Relaxed structures from a DFT study of these cases:
- Ir (Fm-3m)
- pseudomorphic Ir on Ru(0001)

They can include metastable forms and reference structures, such as a clean host or a free molecule. Learned potentials proposed many of the starting structures, and made any amorphous part.

Whole layers (IrRu8), relaxed in r2SCAN+rVV10 with the first 2 atoms held:
9
Lattice="2.6966 0 0 1.3483 2.3353 0 0 0 36.9" pbc="T T F"
Ru 0 0 2
Ru 2.697 1.557 4.127
Ru 1.348 2.335 6.245
Ru 2.697 1.556 8.383
Ru 1.348 2.334 10.505
Ru 2.697 1.556 12.638
Ru 1.348 2.334 14.772
Ru 2.697 1.555 16.874
Ir 1.348 2.334 19

Whole layers (IrRu8), relaxed in r2SCAN+rVV10 with the first 2 atoms held:
9
Lattice="2.6966 0 0 1.3483 2.3353 0 0 0 36.9" pbc="T T F"
Ru 0 0 2
Ru 2.697 1.557 4.127
Ru 1.348 2.335 6.242
Ru 2.697 1.556 8.385
Ru 1.348 2.334 10.507
Ru 2.697 1.555 12.631
Ru 1.348 2.333 14.76
Ru 2.697 1.554 16.887
Ir 1.348 0.776 19.04

Whole layers (IrRu8), relaxed in PBEsol with the first 2 atoms held:
9
Lattice="2.6911 0 0 1.3456 2.3306 0 0 0 36.8247" pbc="T T F"
Ru 0 0 1.996
Ru 2.691 1.554 4.118
Ru 0 0 6.234
Ru 2.691 1.554 8.371
Ru 0 0 10.491
Ru 2.691 1.554 12.62
Ru 0 0 14.754
Ru 2.691 1.554 16.854
Ir 0 0 18.977

Whole layers (IrRu8), relaxed in rev-vdW-DF2 with the first 2 atoms held:
9
Lattice="2.7103 0 0 1.3552 2.3472 0 0 0 37.0874" pbc="T T F"
Ru 0 0 2.01
Ru 2.71 1.565 4.148
Ru 0 0 6.279
Ru 2.71 1.565 8.43
Ru 2.71 0.001 10.565
Ru 2.71 1.566 12.71
Ru 2.71 0.001 14.857
Ru 2.71 1.566 16.97
Ir 2.71 0.001 19.11

Whole layers (IrRu8), relaxed in RPBE with the first 2 atoms held:
9
Lattice="2.7344 0 0 1.3672 2.3681 0 0 0 37.4173" pbc="T T F"
Ru 0 0 2.028
Ru 2.734 1.579 4.184
Ru 0 0 6.332
Ru 2.734 1.579 8.501
Ru 0 0 10.653
Ru 2.734 1.578 12.816
Ru 1.367 2.368 14.981
Ru 2.734 1.578 17.11
Ir 1.367 2.368 19.264

Whole layers (Ir2Ru8), relaxed in r2SCAN+rVV10 with the first 2 atoms held:
10
Lattice="2.6966 0 0 1.3483 2.3353 0 0 0 36.9" pbc="T T F"
Ru 0 0 2
Ru 2.697 1.557 4.127
Ru 0 0 6.242
Ru 2.697 1.557 8.386
Ru 0 0 10.512
Ru 2.697 1.557 12.632
Ru 2.697 0.001 14.768
Ru 2.697 1.558 16.882
Ir 2.697 0.001 19.037
Ir 1.348 0.779 21.244

Whole layers (Ir2Ru8), relaxed in r2SCAN+rVV10 with the first 2 atoms held:
10
Lattice="2.6966 0 0 1.3483 2.3353 0 0 0 36.9" pbc="T T F"
Ru 0 0 2
Ru 2.697 1.557 4.127
Ru 0 0 6.241
Ru 2.697 1.558 8.383
Ru 2.697 0.001 10.505
Ru 2.697 1.558 12.627
Ru 2.697 0.001 14.767
Ru 2.697 1.558 16.873
Ir 0 0 19.027
Ir 2.697 1.557 21.228

Whole layers (Ir2Ru8), relaxed in PBEsol with the first 2 atoms held:
10
Lattice="2.6911 0 0 1.3456 2.3306 0 0 0 36.8247" pbc="T T F"
Ru 0 0 1.996
Ru 2.691 1.554 4.118
Ru 0 0 6.229
Ru 2.691 1.554 8.37
Ru 0 0 10.493
Ru 2.691 1.554 12.61
Ru 2.691 0.001 14.743
Ru 2.691 1.554 16.853
Ir 2.691 0.001 19.006
Ir 1.346 0.777 21.21

Whole layers (Ir2Ru8), relaxed in rev-vdW-DF2 with the first 2 atoms held:
10
Lattice="2.7103 0 0 1.3552 2.3472 0 0 0 37.0874" pbc="T T F"
Ru 0 0 2.01
Ru 2.71 1.565 4.148
Ru 0 0 6.273
Ru 2.71 1.564 8.427
Ru 1.355 2.347 10.564
Ru 2.71 1.564 12.695
Ru 1.355 2.346 14.842
Ru 2.71 1.564 16.966
Ir 1.355 2.346 19.134
Ir 1.355 0.782 21.358

Whole layers (Ir2Ru8), relaxed in RPBE with the first 2 atoms held:
10
Lattice="2.7344 0 0 1.3672 2.3681 0 0 0 37.4173" pbc="T T F"
Ru 0 0 2.028
Ru 2.734 1.579 4.184
Ru 0 0 6.327
Ru 2.734 1.579 8.5
Ru 0 0 10.656
Ru 2.734 1.579 12.805
Ru 0 0 14.97
Ru 2.734 1.579 17.112
Ir 2.734 0.001 19.294
Ir 1.367 0.79 21.531

Whole layers (Ir3Ru8), relaxed in r2SCAN+rVV10 with the first 2 atoms held:
11
Lattice="2.6966 0 0 1.3483 2.3353 0 0 0 36.9" pbc="T T F"
Ru 0 0 2
Ru 2.697 1.557 4.127
Ru 1.348 2.335 6.243
Ru 2.697 1.556 8.38
Ru 1.348 2.335 10.508
Ru 2.697 1.556 12.64
Ru 1.348 2.335 14.76
Ru 2.697 1.557 16.872
Ir 2.697 0.001 19.049
Ir 1.348 0.781 21.29
Ir 2.697 1.559 23.457

Whole layers (Ir3Ru8), relaxed in r2SCAN+rVV10 with the first 2 atoms held:
11
Lattice="2.6966 0 0 1.3483 2.3353 0 0 0 36.9" pbc="T T F"
Ru 0 0 2
Ru 2.697 1.557 4.127
Ru 0 0 6.244
Ru 2.697 1.558 8.381
Ru 2.697 0.001 10.509
Ru 2.697 1.558 12.641
Ru 2.697 0.002 14.762
Ru 2.697 1.559 16.874
Ir 2.697 0.003 19.048
Ir 1.348 0.782 21.298
Ir 2.697 0.004 23.483

Whole layers (Ir3Ru8), relaxed in PBEsol with the first 2 atoms held:
11
Lattice="2.6911 0 0 1.3456 2.3306 0 0 0 36.8247" pbc="T T F"
Ru 0 0 1.996
Ru 2.691 1.554 4.118
Ru 0 0 6.232
Ru 2.691 1.554 8.367
Ru 2.691 0.001 10.492
Ru 2.691 1.555 12.62
Ru 2.691 0.001 14.739
Ru 2.691 1.555 16.85
Ir 2.691 0.001 19.023
Ir 1.346 0.778 21.263
Ir 2.691 1.555 23.428

Whole layers (Ir3Ru8), relaxed in rev-vdW-DF2 with the first 2 atoms held:
11
Lattice="2.7103 0 0 1.3552 2.3472 0 0 0 37.0874" pbc="T T F"
Ru 0 0 2.01
Ru 2.71 1.565 4.148
Ru 1.355 2.347 6.276
Ru 2.71 1.564 8.425
Ru 1.355 2.346 10.565
Ru 2.711 1.563 12.708
Ru 1.355 2.345 14.841
Ru 2.711 1.562 16.966
Ir 1.356 2.345 19.155
Ir 1.356 0.78 21.413
Ir 2.711 1.563 23.597

Whole layers (Ir3Ru8), relaxed in RPBE with the first 2 atoms held:
11
Lattice="2.7344 0 0 1.3672 2.3681 0 0 0 37.4173" pbc="T T F"
Ru 0 0 2.028
Ru 2.734 1.579 4.184
Ru 2.734 0.003 6.33
Ru 2.734 1.586 8.497
Ru 2.734 0.011 10.655
Ru 2.734 1.593 12.816
Ru 2.734 0.017 14.966
Ru 2.734 1.599 17.107
Ir 2.734 0.024 19.313
Ir 1.367 0.815 21.584
Ir 2.734 1.605 23.78

Whole layers (IrRu8), relaxed in r2SCAN+rVV10 with the first 2 atoms held:
9
Lattice="2.6966 0 0 1.3483 2.3353 0 0 0 36.9" pbc="T T F"
Ru 0 0 2
Ru 2.697 1.557 4.127
Ru 0 0 6.245
Ru 2.697 1.556 8.381
Ru 1.348 2.335 10.511
Ru 2.697 1.556 12.643
Ru 1.348 2.334 14.749
Ir 2.697 1.555 16.935
Ru 1.348 2.334 19.053

Whole layers (IrRu8), relaxed in r2SCAN+rVV10 with the first 2 atoms held:
9
Lattice="2.6966 0 0 1.3483 2.3353 0 0 0 36.9" pbc="T T F"
Ru 0 0 2
Ru 2.697 1.557 4.127
Ru 2.697 0.001 6.241
Ru 2.697 1.558 8.382
Ru 2.697 0.001 10.512
Ru 2.697 1.559 12.631
Ru 2.697 0.002 14.74
Ir 2.697 1.559 16.947
Ru 1.348 0.781 19.079

Whole layers (IrRu8), relaxed in PBEsol with the first 2 atoms held:
9
Lattice="2.6911 0 0 1.3456 2.3306 0 0 0 36.8247" pbc="T T F"
Ru 0 0 1.996
Ru 2.691 1.554 4.118
Ru 2.691 0.001 6.232
Ru 2.691 1.555 8.366
Ru 2.691 0.002 10.493
Ru 2.691 1.556 12.621
Ru 2.691 0.003 14.728
Ir 2.691 1.557 16.908
Ru 2.691 0.003 19.023

Whole layers (IrRu8), relaxed in rev-vdW-DF2 with the first 2 atoms held:
9
Lattice="2.7103 0 0 1.3552 2.3472 0 0 0 37.0874" pbc="T T F"
Ru 0 0 2.01
Ru 2.71 1.565 4.148
Ru 0 0 6.277
Ru 2.71 1.565 8.424
Ru 0 0 10.566
Ru 2.71 1.565 12.708
Ru 0 0 14.828
Ir 2.71 1.564 17.025
Ru 1.355 2.347 19.159

Whole layers (IrRu8), relaxed in RPBE with the first 2 atoms held:
9
Lattice="2.7344 0 0 1.3672 2.3681 0 0 0 37.4173" pbc="T T F"
Ru 0 0 2.028
Ru 2.734 1.579 4.184
Ru 0 0 6.331
Ru 2.734 1.579 8.496
Ru 0 0 10.655
Ru 2.734 1.579 12.817
Ru 2.734 0.001 14.954
Ir 2.734 1.579 17.167
Ru 2.734 0.001 19.312
